Relaxed surfaces of YSF (P4/nmm)

Miller indices refer to the conventional cell with roughly a = 3.8 Å, c = 6.8 Å. A slab's termination, or an adsorbate's site, needn't be the most stable one. Unless it was free, the lattice is the bulk crystal's, which may come from another functional.

A (001) slab (4 F, 4 S and 4 Y atoms), relaxed in r2SCAN:
12
Lattice="3.7765 0 0 0 3.7765 0 0 0 26.9565" pbc="T T F"
S 2.832 2.832 7.568
Y 0.944 0.944 8.534
F 2.832 0.944 10.072
F 0.944 2.832 10.072
Y 2.832 2.832 11.614
S 0.944 0.944 12.485
S 2.832 2.832 14.471
Y 0.944 0.944 15.342
F 2.832 0.944 16.884
F 0.944 2.832 16.884
Y 2.832 2.832 18.423
S 0.944 0.944 19.388
